Relaxed surfaces of SiLi2CdTe4 (I-4)

Miller indices refer to the conventional cell with roughly a = 6.5 Å, c = 12.0 Å. A slab's termination, or an adsorbate's site, needn't be the most stable one. Unless it was free, the lattice is the bulk crystal's, which may come from another functional.

A (101) slab (3 Cd, 6 Li, 3 Si and 12 Te atoms), relaxed in r2SCAN with the first 11 atoms held:
24
Lattice="6.442 0 0 -3.221 6.8128 0 0 0 30.5803" pbc="T T F"
Cd 0 6.412 11.447
Te -1.789 4.299 12.037
Li 0 2.244 12.867
Te 4.74 0.148 13.772
Li 3.221 4.889 14.286
Te 1.789 2.69 15.037
Si 3.221 0.722 15.705
Te -1.519 5.607 16.296
Cd 0 3.367 17.124
Te 4.653 1.254 17.714
Li 3.221 6.012 18.543
Te 4.318 3.113 7.842
Li -0.361 4.999 8.239
Li -0.287 1.44 8.865
Te 1.874 5.797 9.37
Si 3.24 3.734 10.015
Te 1.673 1.847 10.619
Te 1.505 3.935 19.409
Li 3.245 1.956 20.085
Te -1.383 6.488 20.577
Si -0.004 4.492 21.404
Te 4.87 2.676 22.136
Cd 6.076 0.172 22.192
Te 1.353 5.021 23.391

A (101) slab (6 Cd, 12 Li, 6 Si and 24 Te atoms), relaxed in r2SCAN with the first 26 atoms held:
48
Lattice="7.5359 0 0 -2.029 11.6477 0 0 0 31.4096" pbc="T T F"
Cd 1.015 3.083 11.447
Cd 3.768 8.907 11.447
Te -0.131 5.604 12.037
Te 2.623 11.428 12.037
Li 4.782 4.865 12.867
Li 0 10.688 12.867
Te 0.862 1.476 13.772
Te 3.615 7.3 13.772
Li 5.797 0.822 14.286
Li 1.015 6.646 14.286
Te 4.42 3.057 15.037
Te -0.362 8.88 15.037
Si 2.029 2.604 15.705
Si 4.782 8.427 15.705
Te 0.936 4.8 16.296
Te 3.689 10.624 16.296
Cd 5.797 4.385 17.124
Cd 1.015 10.209 17.124
Te 1.898 1.082 17.714
Te 4.652 6.906 17.714
Li 6.811 0.342 18.543
Li 2.029 6.166 18.543
Te 5.644 2.777 19.449
Te 0.862 8.601 19.449
Li 3.044 2.124 19.962
Li 5.797 7.948 19.962
Te 3.656 0.565 7.947
Te -1.009 6.306 7.884
Li 2.269 9.662 8.007
Li 4.19 5.336 8.787
Li -0.749 11.413 9.015
Te 7.151 1.877 9.317
Te 2.439 7.439 9.446
Si 4.811 1.327 10.015
Si -0.05 7.088 9.962
Te 3.711 3.502 10.734
Te -1.058 9.322 10.724
Te 1.58 4.348 20.626
Te 4.508 10.174 20.763
Si 6.727 3.934 21.408
Si 2.043 9.802 21.375
Te 3.101 0.348 22.139
Te 5.653 6.143 22.09
Cd 0.311 0.502 22.23
Cd 2.857 6.13 22.233
Li -0.555 8.537 22.413
Te 6.68 2.612 23.502
Te 1.953 8.418 23.486

A (112) slab (3 Cd, 6 Li, 3 Si and 12 Te atoms), relaxed in r2SCAN with the first 12 atoms held:
24
Lattice="7.5359 0 0 0 9.1103 0 0 0 25.0638" pbc="T T F"
Te 4.652 4.617 10.616
Te 0.936 2.086 10.819
Te 0.862 7.024 10.917
Te 4.42 9.049 10.921
Si 2.029 0 11.725
Cd 5.797 2.278 11.725
Li 2.029 4.555 11.725
Li 5.797 6.833 11.725
Te 1.898 0.061 14.245
Te 5.718 6.641 14.448
Te 5.644 2.469 14.546
Te 1.667 4.494 14.55
Te 3.856 2.527 6.985
Te 3.92 6.626 7.056
Te 7.263 4.474 7.156
Li 1.41 2.559 8.147
Si 4.898 4.503 8.083
Li 4.392 0.096 8.178
Cd 1.5 6.245 8.305
Cd 3.057 6.752 14.834
Li 6.783 0.008 15.04
Li 3.092 2.387 15.391
Si 6.794 4.545 15.587
Te 6.682 4.5 17.93

A (211) slab (4 Cd, 8 Li, 4 Si and 16 Te atoms), relaxed in r2SCAN with the first 13 atoms held:
32
Lattice="7.5359 0 0 -0.7244 11.8009 0 0 0 25.1391" pbc="T T F"
Te 5.95 3.141 10.48
Li 6.811 10.043 10.692
Te 4.189 11.042 11.177
Cd 5.797 5.816 11.392
Te 3.122 6.726 11.566
Si 4.782 1.589 12.092
Te 2.391 2.355 12.346
Li 3.044 9.164 12.793
Te 0.443 9.836 13.282
Li 2.029 4.937 13.493
Te 6.942 5.936 13.978
Cd 1.015 0.71 14.194
Te 5.876 1.62 14.367
Te 3.235 8.296 7.712
Li 6.044 9.352 7.886
Te 1.912 4.458 8.127
Li 4.484 4.1 8.446
Te -0.075 11.671 8.543
Cd 2.304 10.555 9.08
Si 2.049 6.667 9.248
Te -0.374 7.427 9.516
Li 1.064 2.29 9.79
Si 6.823 8.293 14.925
Te 4.392 9.02 15.218
Li 6.072 4.031 15.758
Li 3.7 11.655 15.857
Te 3.333 4.575 16.055
Cd 2.564 7.222 16.38
Te 1.949 0.672 16.929
Si 1.64 3.097 17.118
Te 0.262 8.424 17.206
Te -0.22 3.972 18.257
